Relaxed point defects in ScPt3Cs (P-3m1)

Each is one defect in a periodic cell, named by the atoms that it adds and removes. Nearby atoms may have rearranged, and its site needn't be the most stable one. Unless it was free, the lattice is the bulk crystal's, which may come from another functional.

One interstitial Pt atom (Cs24Pt73Sc24, net moment 0.5 μB), relaxed in r2SCAN+rVV10 with the lattice free:
121
Lattice="-8.3539 -4.8231 0 8.3539 -4.8231 0 0.0001 0.0003 52.9145" pbc="T T T"
Pt -1.393 -8.832 1.108
Pt 1.395 -8.832 1.107
Sc -5.568 -6.422 1.119
Pt -2.784 -6.424 1.108
Sc 0.001 -6.422 1.119
Pt 2.786 -6.424 1.107
Sc 5.57 -6.422 1.119
Pt -4.178 -4.009 1.107
Pt -1.389 -4.009 1.108
Pt 1.391 -4.009 1.108
Pt 4.18 -4.009 1.108
Pt 0.001 -1.601 1.108
Sc 0.001 -9.637 3.391
Pt -4.174 -7.227 3.409
Pt -1.394 -7.227 3.409
Pt 1.396 -7.227 3.409
Pt 4.176 -7.227 3.409
Pt -5.568 -4.811 3.409
Sc -2.784 -4.814 3.391
Pt 0.001 -4.811 3.409
Sc 2.786 -4.814 3.391
Pt 5.57 -4.811 3.409
Pt -1.389 -2.404 3.409
Pt 1.391 -2.404 3.409
Pt 0.001 -8.034 5.696
Pt -6.964 -5.616 5.696
Pt -4.172 -5.616 5.696
Pt -1.395 -5.616 5.696
Pt 1.397 -5.616 5.696
Pt 4.174 -5.616 5.696
Pt 6.966 -5.616 5.696
Pt -2.784 -3.21 5.696
Pt 2.786 -3.21 5.696
Sc -2.784 -8.029 5.769
Sc 2.786 -8.029 5.768
Sc 0.001 -3.206 5.769
Pt -1.417 -8.818 8.02
Pt 1.42 -8.818 8.02
Pt -2.784 -6.452 8.02
Pt 2.786 -6.452 8.02
Sc -5.568 -6.422 7.951
Sc 0.001 -6.422 7.951
Sc 5.57 -6.422 7.951
Pt -4.202 -3.995 8.02
Pt -1.365 -3.995 8.02
Pt 1.367 -3.995 8.02
Pt 4.204 -3.995 8.02
Pt 0.001 -1.629 8.02
Cs 0.007 -9.633 10.978
Cs -2.79 -4.81 10.978
Cs 2.786 -4.821 10.978
Cs -5.568 -6.379 15.496
Cs 0.038 -6.443 15.496
Cs 5.533 -6.443 15.496
Cs -2.76 -4.827 19.997
Cs 2.786 -4.787 19.997
Cs 8.331 -4.827 19.997
Cs 2.786 -8.029 24.272
Cs -2.784 -8.029 24.79
Cs 0.001 -3.206 24.79
Cs 0.392 -6.647 29.115
Cs 5.179 -6.647 29.115
Cs -5.568 -5.97 29.115
Pt 2.786 -8.029 31.013
Cs 0.403 -9.405 32.92
Cs 2.786 -5.278 32.92
Cs -3.186 -4.582 32.92
Cs -2.784 -8.029 37.115
Cs 0.001 -3.206 37.115
Cs 2.786 -8.029 37.748
Cs -2.739 -4.84 41.862
Cs 2.786 -4.762 41.862
Cs 8.31 -4.84 41.862
Pt 0.001 -7.999 44.82
Pt -6.935 -5.633 44.82
Pt -4.202 -5.633 44.82
Pt -1.365 -5.633 44.824
Pt 1.367 -5.632 44.82
Pt 4.204 -5.632 44.82
Pt 6.936 -5.633 44.824
Pt -2.783 -3.176 44.82
Pt 2.786 -3.175 44.824
Sc -2.784 -8.029 44.894
Sc 2.786 -8.029 44.884
Sc 0.001 -3.206 44.894
Pt -1.387 -8.835 47.146
Pt 1.39 -8.835 47.144
Sc -5.568 -6.421 47.072
Pt -2.784 -6.417 47.146
Sc 0.001 -6.422 47.072
Pt 2.786 -6.418 47.144
Sc 5.57 -6.422 47.072
Pt -4.173 -4.012 47.144
Pt -1.396 -4.011 47.146
Pt 1.397 -4.013 47.146
Pt 4.174 -4.013 47.146
Pt 0.002 -1.594 47.146
Pt -4.178 -7.224 49.432
Pt -1.389 -7.224 49.432
Pt 1.391 -7.224 49.431
Pt 4.18 -7.224 49.431
Pt -5.568 -4.816 49.431
Pt 0.001 -4.817 49.432
Pt 5.57 -4.817 49.432
Pt -1.394 -2.401 49.432
Pt 1.396 -2.401 49.432
Sc 0.001 -9.637 49.451
Sc -2.784 -4.813 49.451
Sc 2.786 -4.814 49.451
Sc -2.784 -8.029 51.723
Pt 0.001 -8.027 51.734
Sc 2.786 -8.029 51.722
Pt -6.958 -5.619 51.734
Pt -4.178 -5.619 51.734
Pt -1.389 -5.619 51.734
Pt 1.391 -5.619 51.734
Pt 4.18 -5.619 51.734
Pt 6.961 -5.619 51.734
Pt -2.784 -3.203 51.734
Sc 0.001 -3.206 51.723
Pt 2.786 -3.204 51.734
